Relaxed structures: I4/m Nb5Se4(110) on P63/mmc Ru(10-10)

2 cells of Nb5Se4(110) on 4 of Ru(10-10), with [1-11] along [2-42-3]; the film is strained by +0.1% and −4.6% in the plane and +1.7% along its normal. The learned potential PET-MAD placed the film on the substrate, for up to three pairs of terminations. DFT then relaxed up to 6 Å on each side of the interface, with the rest of the substrate held and the rest of the film rigid, and the same atoms of each slab alone.

The interface (20 Nb, 40 Ru and 16 Se atoms), relaxed in r2SCAN+rVV10:
76
Lattice="5.3983 4.2669 0 -5.3983 4.2669 0 0 0 38.4" pbc="T T F"
Ru -2.698 3.196 7.247
Ru 0.001 3.196 7.247
Ru 2.7 3.196 7.247
Ru 0.001 7.463 7.247
Ru -4.047 5.33 7.909
Ru -1.348 5.33 7.909
Ru 1.352 5.33 7.909
Ru 4.051 5.33 7.909
Ru -1.35 3.199 9.433
Ru 1.349 3.199 9.433
Ru -1.35 7.466 9.433
Ru 1.349 7.466 9.433
Ru 0 1.065 10.202
Ru -2.699 5.332 10.202
Ru 0 5.332 10.202
Ru 2.699 5.332 10.202
Ru -2.7 3.2 11.787
Ru -0.001 3.2 11.787
Ru 2.698 3.2 11.787
Ru -0.001 7.466 11.787
Ru -4.044 5.332 12.548
Ru -1.351 5.335 12.551
Ru 1.345 5.339 12.551
Ru 4.046 5.333 12.556
Ru -4.052 3.203 14.139
Ru -1.344 3.217 14.145
Ru 1.322 3.204 14.116
Ru -1.341 7.464 14.135
Ru 2.714 5.326 14.838
Ru -0.007 1.055 14.893
Ru -2.698 5.345 14.875
Ru -0.011 5.349 14.907
Ru -2.699 3.225 16.383
Ru -0.019 3.21 16.405
Ru 2.691 3.172 16.411
Ru -0.043 7.462 16.471
Ru -1.385 1.1 17.114
Ru 1.34 1.099 17.142
Ru 1.365 5.285 17.102
Ru -1.398 5.341 17.285
Nb 3.462 3.304 19.01
Se -4.821 4.093 19.14
Se -2.201 1.769 19.327
Nb 0.561 5.722 19.349
Se 0.926 3.081 19.945
Se -1.862 5.104 19.899
Nb -0.436 1.163 21.206
Nb -3.245 3.35 21.172
Nb 2.255 4.786 21.624
Nb -0.498 6.935 21.635
Nb 2.251 2.029 22.035
Nb -0.416 4.172 22.061
Se -1.794 2.313 23.209
Se -4.474 4.444 23.26
Nb 3.833 4.047 23.926
Nb 1.134 6.181 23.926
Se 1.245 3.523 24.042
Se -1.454 5.657 24.042
Se 4.532 4.949 26.285
Se 1.833 7.082 26.285
Nb 1.946 4.425 26.403
Nb -0.754 6.559 26.403
Se 2.165 1.91 27.107
Se -0.534 4.043 27.107
Nb -1.883 2.181 28.262
Nb -4.582 4.314 28.262
Nb 3.541 3.668 28.665
Nb 0.842 5.802 28.665
Nb 0.862 3.011 29.213
Nb -1.837 5.145 29.213
Se -0.496 1.142 30.37
Se -3.195 3.276 30.37
Nb 2.382 4.975 30.759
Nb -0.317 7.108 30.759
Se 2.538 2.376 31.251
Se -0.161 4.509 31.251

The strained slab of I4/m Nb5Se4(110) alone (20 Nb and 16 Se atoms), relaxed in r2SCAN+rVV10:
36
Lattice="5.3983 4.2669 0 -5.3983 4.2669 0 0 0 25.6" pbc="T T F"
Se -2.078 1.943 6.536
Se -4.921 3.89 6.867
Nb 3.282 3.678 7.279
Nb 0.889 5.566 7.285
Se -1.769 5.261 7.623
Se 0.85 3.036 7.76
Nb -0.685 1.26 8.779
Nb -3.055 3.196 8.75
Nb -0.442 6.972 9.306
Nb 2.183 4.775 9.489
Nb 2.348 2.031 9.802
Nb -0.488 4.234 9.814
Se -4.507 4.433 10.825
Se -1.796 2.329 10.966
Nb 3.829 4.072 11.698
Nb 1.129 6.206 11.698
Se 1.24 3.548 11.814
Se -1.459 5.682 11.814
Se -0.871 0.707 14.057
Se -3.57 2.84 14.057
Nb 1.941 4.45 14.175
Nb -0.758 6.583 14.175
Se 2.16 1.935 14.879
Se -0.539 4.068 14.879
Nb -1.887 2.206 16.034
Nb -4.586 4.339 16.034
Nb 3.537 3.693 16.437
Nb 0.837 5.827 16.437
Nb 0.858 3.036 16.985
Nb -1.841 5.17 16.985
Se -0.5 1.167 18.142
Se -3.199 3.3 18.142
Nb 2.378 4.999 18.531
Nb -0.321 7.133 18.531
Se 2.534 2.4 19.023
Se -0.165 4.534 19.023
